Relaxed surfaces of ZrSc3N4 (Pm-3m)

Miller indices refer to the conventional cell with roughly a = 4.5 Å. A slab's termination, or an adsorbate's site, needn't be the most stable one. Unless it was free, the lattice is the bulk crystal's, which may come from another functional.

A (100) slab (8 N, 6 Sc and 2 Zr atoms), relaxed in RPBE with the first 8 atoms held:
16
Lattice="4.5586 0 0 0 4.5586 0 0 0 21.8379" pbc="T T F"
N 2.279 0 6.248
N 0 2.279 6.248
Sc 2.279 2.279 6.347
Zr 0 0 6.369
N 0 0 8.529
Sc 2.279 0 8.529
Sc 0 2.279 8.529
N 2.279 2.279 8.529
Zr 0 0 10.809
N 2.279 0 10.839
N 0 2.279 10.839
Sc 2.279 2.279 10.824
Sc 2.279 0 13.034
Sc 0 2.279 13.034
N 0 0 13.063
N 2.279 2.279 13.066

A (100) slab (8 N, 6 Sc and 2 Zr atoms), relaxed in RPBE with the first 8 atoms held:
16
Lattice="4.5586 0 0 0 4.5586 0 0 0 21.8379" pbc="T T F"
N 0 0 6.286
Sc 2.279 0 6.32
Sc 0 2.279 6.32
N 2.279 2.279 6.288
Zr 0 0 8.529
N 2.279 0 8.529
N 0 2.279 8.529
Sc 2.279 2.279 8.529
Sc 2.279 0 10.804
Sc 0 2.279 10.804
N 2.279 2.279 10.839
N 0 0 10.861
Zr 0 0 12.992
Sc 2.279 2.279 13.005
N 2.279 0 13.103
N 0 2.279 13.103

A (100) slab with H added as an adsorbate (1 H, 16 N, 12 Sc and 4 Zr atoms), relaxed in RPBE with the first 16 atoms held:
33
Lattice="4.5586 4.5586 0 -4.5586 4.5586 0 0 0 21.8379" pbc="T T F"
N 0 2.279 6.248
N -2.279 4.559 6.248
N 2.279 4.559 6.248
N 0 6.838 6.248
Sc -2.279 2.279 6.347
Sc 2.279 2.279 6.347
Zr 0 0 6.369
Zr 0 4.559 6.369
N 0 0 8.529
N -2.279 2.279 8.529
Sc 0 2.279 8.529
N 2.279 2.279 8.529
Sc -2.279 4.559 8.529
N 0 4.559 8.529
Sc 2.279 4.559 8.529
Sc 0 6.838 8.529
Zr 0 0 10.794
Sc -2.279 2.279 10.759
N 0.011 2.279 10.844
Sc 2.279 2.279 10.752
N 2.279 4.548 10.844
N -2.279 4.569 10.844
Zr 0 4.559 10.794
N -0.011 6.838 10.844
Sc -0.064 2.279 12.996
Sc -2.279 4.494 12.996
Sc 2.279 4.623 12.996
Sc 0.064 6.838 12.996
N 0 0 13.085
N -2.279 2.279 13.062
N 0 4.559 13.085
N 2.279 2.279 13.213
H 2.279 2.279 14.252

A (100) slab with H added as an adsorbate (1 H, 16 N, 12 Sc and 4 Zr atoms), relaxed in RPBE with the first 16 atoms held:
33
Lattice="4.5586 4.5586 0 -4.5586 4.5586 0 0 0 21.8379" pbc="T T F"
N 0 0 6.286
N -2.279 2.279 6.288
Sc 0 2.279 6.32
N 2.279 2.279 6.288
Sc -2.279 4.559 6.32
N 0 4.559 6.286
Sc 2.279 4.559 6.32
Sc 0 6.838 6.32
Zr 0 0 8.529
Sc -2.279 2.279 8.529
N 0 2.279 8.529
Sc 2.279 2.279 8.529
N -2.279 4.559 8.529
Zr 0 4.559 8.529
N 2.279 4.559 8.529
N 0 6.838 8.529
N 0 0 10.805
Sc 0 2.247 10.821
N -2.279 2.279 10.843
N 2.279 2.279 10.843
Sc -2.311 4.559 10.821
Sc 2.311 4.559 10.821
Sc 0 6.87 10.821
N 0 4.559 10.86
Sc -2.279 2.28 13.031
Sc 2.279 2.279 13.031
Zr 0 4.559 12.983
N 0 2.292 13.076
N -2.266 4.559 13.075
N 2.267 4.559 13.076
N 0 6.825 13.076
Zr 4.558 4.559 13.263
H -4.552 4.559 15.193
